Relaxed structures from a DFT study of CHF3 adsorbed on fluorinated monoclinic ZrO2(-111), with 18.0 F per nm²

They can include metastable forms and reference structures, such as a clean host or a free molecule. Learned potentials proposed many of the starting structures, and made any amorphous part.

A slab (CF51HO48Zr36), relaxed in r2SCAN+rVV10 with the first 48 atoms held:
137
Lattice="11.9703 0 0 -4.9808 11.1149 0 0 0 28" pbc="T T F"
F 9.416 1.998 5.005
F 3.769 5.708 5.004
F -1.879 9.416 5
F 6.556 1.361 5.582
F 0.907 5.067 5.582
F 7.224 8.771 5.582
F 2.499 2.95 5.812
F 8.819 6.657 5.812
F 3.168 10.36 5.813
F -0.054 2.424 5.918
F 6.268 6.127 5.92
F 0.618 9.832 5.919
F 1.662 0.015 6.116
F 7.983 3.722 6.116
F 2.332 7.427 6.116
F 10.669 0.321 6.457
F 5.018 4.027 6.457
F -0.633 7.733 6.457
Zr 9.733 2.516 6.792
Zr 4.082 6.221 6.792
Zr -1.568 9.925 6.79
O 4.276 0.652 6.855
O -1.375 4.358 6.854
O 4.945 8.062 6.856
Zr 6.382 0.217 7.083
Zr 0.731 3.923 7.081
Zr 7.05 7.628 7.082
Zr 3.832 2.529 7.253
Zr -1.818 6.235 7.253
Zr 4.502 9.94 7.253
F 8.421 0.907 7.529
F 2.77 4.612 7.528
F -2.88 8.319 7.529
Zr 0.495 0.382 7.725
Zr 6.815 4.087 7.724
Zr 1.165 7.793 7.724
F 1.828 2.098 7.913
F 8.149 5.802 7.914
F 2.499 9.507 7.915
O 5.924 2.207 7.965
O 0.273 5.912 7.965
O 6.593 9.617 7.966
O -0.662 2.122 8.224
O 5.658 5.827 8.225
O 0.008 9.533 8.225
O 8.57 3.279 8.473
O 2.92 6.984 8.473
O -2.73 10.69 8.473
O 3.852 2.967 9.195
O -1.799 6.67 9.208
O 4.522 10.372 9.197
O 6.656 0.239 9.508
O 1.002 3.953 9.514
O 7.331 7.652 9.524
O 0.224 0.286 9.84
O 6.544 3.995 9.839
O 0.892 7.699 9.841
Zr 5.558 2.018 10.123
Zr -0.098 5.729 10.138
Zr 6.228 9.43 10.128
O 4.25 0.461 10.298
Zr -0.285 2.364 10.333
O -1.399 4.168 10.321
Zr 6.039 6.069 10.339
O 4.921 7.873 10.311
Zr 0.385 9.773 10.335
Zr 8.604 3.537 10.542
Zr 2.958 7.247 10.544
Zr -2.692 10.953 10.541
O 9.72 1.736 10.556
O 4.073 5.443 10.566
O -1.579 9.146 10.567
Zr 8.42 0.179 10.745
Zr 2.772 3.882 10.743
Zr -2.874 7.585 10.769
O 1.772 1.912 11.026
O 8.105 5.607 11.038
O 2.45 9.318 11.033
O 7.316 1.956 11.361
O 1.674 5.665 11.37
O -3.976 9.366 11.383
O 4.477 2.928 11.676
O -1.176 6.64 11.717
O 5.147 10.352 11.676
O -0.264 2.606 12.404
O 6.076 6.335 12.404
O 0.423 10.053 12.399
O 2.676 0.109 12.646
O 8.974 3.757 12.658
O 3.325 7.491 12.663
O 2.404 3.686 12.888
O -3.253 7.385 12.925
O 3.07 11.11 12.9
F 0.182 0.097 12.971
F 6.496 3.803 12.963
F 0.841 7.529 12.953
Zr 1.511 1.821 13.142
Zr 7.829 5.516 13.143
Zr 2.179 9.236 13.141
F -0.079 4.96 13.34
F 6.2 8.702 13.344
F 5.554 1.282 13.359
Zr 4.494 3.356 13.622
Zr 5.157 10.777 13.625
Zr -1.14 7.071 13.672
Zr 7.6 1.981 13.797
Zr 1.971 5.677 13.773
Zr -3.713 9.381 13.775
O 9.703 1.542 14.028
O 4.078 5.242 13.976
O -1.606 8.959 13.956
Zr -1.408 3.38 14.086
Zr 4.914 7.093 14.111
Zr -0.748 10.8 14.09
F 3.295 1.874 14.436
F -2.327 5.528 14.385
F 3.958 9.289 14.43
F 0.345 2.188 14.758
F 6.668 5.876 14.76
F 0.996 9.562 14.752
F 8.402 3.458 14.983
F 0.331 6.579 15.016
F 2.806 7.13 14.987
F -2.905 10.857 14.958
F 5.843 2.945 15.063
F 6.479 10.378 15.071
F 7.426 0.817 15.287
F 1.85 4.494 15.267
F 8 8.257 15.268
F 4.558 0.179 15.883
F -1.057 3.943 15.875
F 5.254 7.616 15.891
F -1.742 7.371 16.225
H -0.771 5.837 17.124
C -1.122 6.842 17.351
F -0.136 7.668 17.665
F -2.032 6.853 18.311

A slab (CF51HO48Zr36), relaxed in r2SCAN+rVV10 with the first 48 atoms held:
137
Lattice="11.9703 0 0 -4.9808 11.1149 0 0 0 28" pbc="T T F"
F 9.416 1.998 5.005
F 3.769 5.708 5.004
F -1.879 9.416 5
F 6.556 1.361 5.582
F 0.907 5.067 5.582
F 7.224 8.771 5.582
F 2.499 2.95 5.812
F 8.819 6.657 5.812
F 3.168 10.36 5.813
F -0.054 2.424 5.918
F 6.268 6.127 5.92
F 0.618 9.832 5.919
F 1.662 0.015 6.116
F 7.983 3.722 6.116
F 2.332 7.427 6.116
F 10.669 0.321 6.457
F 5.018 4.027 6.457
F -0.633 7.733 6.457
Zr 9.733 2.516 6.792
Zr 4.082 6.221 6.792
Zr -1.568 9.925 6.79
O 4.276 0.652 6.855
O -1.375 4.358 6.854
O 4.945 8.062 6.856
Zr 6.382 0.217 7.083
Zr 0.731 3.923 7.081
Zr 7.05 7.628 7.082
Zr 3.832 2.529 7.253
Zr -1.818 6.235 7.253
Zr 4.502 9.94 7.253
F 8.421 0.907 7.529
F 2.77 4.612 7.528
F -2.88 8.319 7.529
Zr 0.495 0.382 7.725
Zr 6.815 4.087 7.724
Zr 1.165 7.793 7.724
F 1.828 2.098 7.913
F 8.149 5.802 7.914
F 2.499 9.507 7.915
O 5.924 2.207 7.965
O 0.273 5.912 7.965
O 6.593 9.617 7.966
O -0.662 2.122 8.224
O 5.658 5.827 8.225
O 0.008 9.533 8.225
O 8.57 3.279 8.473
O 2.92 6.984 8.473
O -2.73 10.69 8.473
O 3.852 2.968 9.195
O -1.799 6.669 9.209
O 4.522 10.372 9.197
O 6.655 0.239 9.507
O 1.001 3.953 9.514
O 7.332 7.652 9.526
O 0.224 0.285 9.84
O 6.544 3.996 9.839
O 0.892 7.698 9.841
Zr 5.557 2.018 10.122
Zr -0.098 5.729 10.138
Zr 6.227 9.429 10.129
O 4.249 0.461 10.298
Zr -0.285 2.363 10.331
O -1.399 4.168 10.322
Zr 6.04 6.069 10.34
O 4.922 7.872 10.311
Zr 0.385 9.772 10.334
Zr 8.604 3.537 10.542
Zr 2.958 7.246 10.544
Zr -2.692 10.952 10.54
O 9.719 1.736 10.554
O 4.074 5.443 10.567
O -1.58 9.146 10.566
Zr 8.419 0.179 10.745
Zr 2.771 3.883 10.743
Zr -2.874 7.583 10.772
O 1.772 1.911 11.025
O 8.105 5.606 11.041
O 2.449 9.318 11.032
O 7.315 1.956 11.361
O 1.674 5.666 11.37
O -3.977 9.364 11.386
O 4.475 2.927 11.676
O -1.174 6.641 11.719
O 5.146 10.353 11.675
O -0.266 2.601 12.402
O 6.078 6.336 12.405
O 0.42 10.049 12.4
O 2.675 0.108 12.644
O 8.972 3.755 12.656
O 3.327 7.494 12.663
O 2.402 3.685 12.889
O -3.252 7.383 12.931
O 3.068 11.11 12.899
F 0.181 0.095 12.972
F 6.492 3.803 12.962
F 0.843 7.526 12.962
Zr 1.51 1.818 13.14
Zr 7.829 5.513 13.148
Zr 2.179 9.236 13.14
F -0.075 4.955 13.338
F 6.195 8.706 13.344
F 5.552 1.281 13.357
Zr 4.491 3.356 13.621
Zr 5.153 10.778 13.625
Zr -1.136 7.073 13.675
Zr 7.596 1.983 13.796
Zr 1.967 5.673 13.782
Zr -3.715 9.381 13.77
O 9.697 1.544 14.028
O 4.076 5.242 13.976
O -1.609 8.961 13.956
Zr -1.409 3.377 14.08
Zr 4.913 7.093 14.111
Zr -0.749 10.801 14.088
F 3.295 1.872 14.435
F -2.317 5.522 14.379
F 3.954 9.291 14.433
F 0.345 2.186 14.755
F 6.665 5.876 14.761
F 0.995 9.563 14.752
F 8.391 3.467 14.977
F 0.323 6.566 15.025
F 2.801 7.131 14.988
F -2.911 10.857 14.955
F 5.839 2.942 15.062
F 6.467 10.388 15.075
F 7.422 0.819 15.286
F 1.855 4.487 15.272
F 7.973 8.267 15.267
F 4.553 0.175 15.883
F -1.068 3.918 15.878
F 5.246 7.612 15.894
F -1.733 7.431 16.187
F 8.907 5.961 17.091
H -1.067 5.793 17.172
C -1.872 6.523 17.231
F -1.842 7.232 18.346

A slab (CF51HO48Zr36), relaxed in r2SCAN+rVV10 with the first 48 atoms held:
137
Lattice="11.9703 0 0 -4.9808 11.1149 0 0 0 28" pbc="T T F"
F 9.416 1.998 5.005
F 3.769 5.708 5.004
F -1.879 9.416 5
F 6.556 1.361 5.582
F 0.907 5.067 5.582
F 7.224 8.771 5.582
F 2.499 2.95 5.812
F 8.819 6.657 5.812
F 3.168 10.36 5.813
F -0.054 2.424 5.918
F 6.268 6.127 5.92
F 0.618 9.832 5.919
F 1.662 0.015 6.116
F 7.983 3.722 6.116
F 2.332 7.427 6.116
F 10.669 0.321 6.457
F 5.018 4.027 6.457
F -0.633 7.733 6.457
Zr 9.733 2.516 6.792
Zr 4.082 6.221 6.792
Zr -1.568 9.925 6.79
O 4.276 0.652 6.855
O -1.375 4.358 6.854
O 4.945 8.062 6.856
Zr 6.382 0.217 7.083
Zr 0.731 3.923 7.081
Zr 7.05 7.628 7.082
Zr 3.832 2.529 7.253
Zr -1.818 6.235 7.253
Zr 4.502 9.94 7.253
F 8.421 0.907 7.529
F 2.77 4.612 7.528
F -2.88 8.319 7.529
Zr 0.495 0.382 7.725
Zr 6.815 4.087 7.724
Zr 1.165 7.793 7.724
F 1.828 2.098 7.913
F 8.149 5.802 7.914
F 2.499 9.507 7.915
O 5.924 2.207 7.965
O 0.273 5.912 7.965
O 6.593 9.617 7.966
O -0.662 2.122 8.224
O 5.658 5.827 8.225
O 0.008 9.533 8.225
O 8.57 3.279 8.473
O 2.92 6.984 8.473
O -2.73 10.69 8.473
O 3.852 2.962 9.197
O -1.798 6.673 9.196
O 4.521 10.374 9.208
O 6.662 0.242 9.524
O 1.005 3.944 9.508
O 7.322 7.657 9.514
O 0.222 0.288 9.842
O 6.544 3.99 9.839
O 0.894 7.7 9.838
Zr 5.558 2.02 10.128
Zr -0.093 5.723 10.122
Zr 6.222 9.434 10.138
O 4.252 0.462 10.312
Zr -0.285 2.362 10.335
O -1.401 4.166 10.297
Zr 6.035 6.068 10.333
O 4.921 7.873 10.322
Zr 0.388 9.773 10.34
Zr 8.608 3.542 10.542
Zr 2.954 7.241 10.542
Zr -2.692 10.951 10.543
O 9.721 1.736 10.566
O 4.069 5.44 10.555
O -1.577 9.148 10.566
Zr 2.769 3.883 10.745
Zr -2.879 7.587 10.744
Zr 8.427 0.174 10.77
O 1.78 1.908 11.033
O 8.092 5.616 11.026
O 2.454 9.311 11.039
O 7.324 1.956 11.383
O 1.666 5.66 11.361
O -3.977 9.37 11.371
O 4.477 2.942 11.676
O -1.174 6.632 11.676
O 5.144 10.345 11.718
O -0.248 2.642 12.399
O 6.055 6.31 12.404
O 0.425 10.039 12.404
O 8.995 3.813 12.646
O 2.656 0.081 12.663
O 3.323 7.461 12.657
O 2.401 3.7 12.9
O -3.247 7.391 12.888
O 3.067 11.09 12.926
F 0.172 0.118 12.954
F 6.502 3.801 12.971
F 0.845 7.507 12.963
Zr 1.509 1.825 13.141
Zr 7.83 5.525 13.142
Zr 2.178 9.22 13.144
F 5.53 1.291 13.344
F 6.241 8.664 13.34
F -0.097 4.987 13.359
Zr 4.487 3.366 13.625
Zr -1.157 7.06 13.622
Zr 5.18 10.775 13.673
Zr 7.587 1.971 13.776
Zr 1.948 5.685 13.797
Zr -3.681 9.381 13.774
O 9.694 1.549 13.958
O 4.051 5.246 14.029
O -1.573 8.946 13.977
Zr -1.418 3.389 14.091
Zr 4.911 7.084 14.085
Zr -0.737 10.797 14.111
F 3.288 1.879 14.431
F -2.356 5.578 14.436
F 3.993 9.231 14.385
F 0.326 2.152 14.752
F 6.664 5.892 14.758
F 1.017 9.581 14.76
F 8.395 3.447 14.959
F 2.75 7.163 14.983
F 6.649 10.283 15.017
F -2.846 10.835 14.987
F 5.81 2.968 15.071
F 0.192 6.648 15.063
F 7.329 0.848 15.27
F 1.774 4.521 15.287
F 8.169 8.198 15.268
F 4.583 0.205 15.891
F -1.092 3.885 15.883
F 5.262 7.644 15.875
F 4.572 11.065 16.23
H 5.535 9.523 17.121
C 5.19 10.528 17.354
F 11.162 0.232 17.67
F 4.281 10.54 18.315

A slab (CF51HO48Zr36), relaxed in r2SCAN+rVV10 with the first 48 atoms held:
137
Lattice="11.9703 0 0 -4.9808 11.1149 0 0 0 28" pbc="T T F"
F 9.416 1.998 5.005
F 3.769 5.708 5.004
F -1.879 9.416 5
F 6.556 1.361 5.582
F 0.907 5.067 5.582
F 7.224 8.771 5.582
F 2.499 2.95 5.812
F 8.819 6.657 5.812
F 3.168 10.36 5.813
F -0.054 2.424 5.918
F 6.268 6.127 5.92
F 0.618 9.832 5.919
F 1.662 0.015 6.116
F 7.983 3.722 6.116
F 2.332 7.427 6.116
F 10.669 0.321 6.457
F 5.018 4.027 6.457
F -0.633 7.733 6.457
Zr 9.733 2.516 6.792
Zr 4.082 6.221 6.792
Zr -1.568 9.925 6.79
O 4.276 0.652 6.855
O -1.375 4.358 6.854
O 4.945 8.062 6.856
Zr 6.382 0.217 7.083
Zr 0.731 3.923 7.081
Zr 7.05 7.628 7.082
Zr 3.832 2.529 7.253
Zr -1.818 6.235 7.253
Zr 4.502 9.94 7.253
F 8.421 0.907 7.529
F 2.77 4.612 7.528
F -2.88 8.319 7.529
Zr 0.495 0.382 7.725
Zr 6.815 4.087 7.724
Zr 1.165 7.793 7.724
F 1.828 2.098 7.913
F 8.149 5.802 7.914
F 2.499 9.507 7.915
O 5.924 2.207 7.965
O 0.273 5.912 7.965
O 6.593 9.617 7.966
O -0.662 2.122 8.224
O 5.658 5.827 8.225
O 0.008 9.533 8.225
O 8.57 3.279 8.473
O 2.92 6.984 8.473
O -2.73 10.69 8.473
O 3.85 2.963 9.201
O -1.797 6.672 9.195
O 4.521 10.371 9.206
O 6.662 0.248 9.529
O 1.007 3.948 9.519
O 7.325 7.649 9.512
O 0.222 0.289 9.841
O 6.548 3.99 9.841
O 0.894 7.701 9.841
Zr 5.54 2.031 10.145
Zr -0.088 5.724 10.124
Zr 6.231 9.428 10.133
O 4.247 0.463 10.305
Zr -0.282 2.365 10.337
O -1.404 4.168 10.3
Zr 6.033 6.065 10.331
O 4.926 7.872 10.32
Zr 0.39 9.78 10.346
Zr 8.614 3.542 10.529
O 4.065 5.445 10.544
Zr 2.954 7.246 10.543
Zr -2.693 10.95 10.546
O 9.716 1.733 10.567
O -1.57 9.146 10.579
Zr -2.876 7.585 10.744
Zr 8.427 0.161 10.755
Zr 2.785 3.883 10.765
O 1.78 1.908 11.029
O 8.098 5.609 11.033
O 2.45 9.317 11.042
O 7.319 1.957 11.395
O 1.666 5.666 11.377
O -3.974 9.364 11.362
O 4.493 2.953 11.698
O -1.182 6.625 11.675
O 5.152 10.333 11.704
O -0.255 2.648 12.394
O 6.044 6.268 12.402
O 0.45 10.103 12.41
O 3.322 7.481 12.64
O 2.654 0.083 12.662
O 8.954 3.764 12.656
F 0.18 0.113 12.942
O 2.385 3.7 12.91
O -3.255 7.386 12.893
F 0.817 7.539 12.946
O 3.091 11.086 12.928
Zr 1.5 1.825 13.13
Zr 7.812 5.519 13.14
F 6.487 3.767 13.156
Zr 2.177 9.216 13.161
F 6.256 8.648 13.337
F -0.114 4.99 13.356
F 5.544 1.374 13.463
Zr -1.179 7.067 13.619
Zr 7.68 1.971 13.664
Zr 4.435 3.389 13.708
Zr 5.204 10.757 13.656
Zr 1.927 5.713 13.781
Zr -3.671 9.381 13.787
O 9.745 1.537 13.944
O -1.559 8.962 13.948
O 4.002 5.299 14.017
Zr -1.409 3.397 14.115
Zr 4.901 7.1 14.098
Zr -0.732 10.824 14.119
F 3.239 1.854 14.436
F -2.362 5.554 14.42
F 4.013 9.233 14.374
F 0.327 2.172 14.751
F 6.68 5.953 14.759
F 1.016 9.616 14.765
F 2.664 7.254 14.93
F 8.42 3.405 14.972
F 6.644 10.283 15.015
F -2.843 10.822 14.998
F 0.162 6.66 15.058
F 7.306 0.995 15.259
F 5.446 3.165 15.333
F 1.761 4.555 15.28
F 8.209 8.198 15.277
F 4.565 0.191 15.916
F -1.083 3.889 15.906
F 5.17 7.581 15.905
F 4.573 11.097 16.288
F 2.994 9.721 16.9
C 3.688 10.779 17.3
H 8.027 0.522 17.486
F 4.417 10.453 18.355
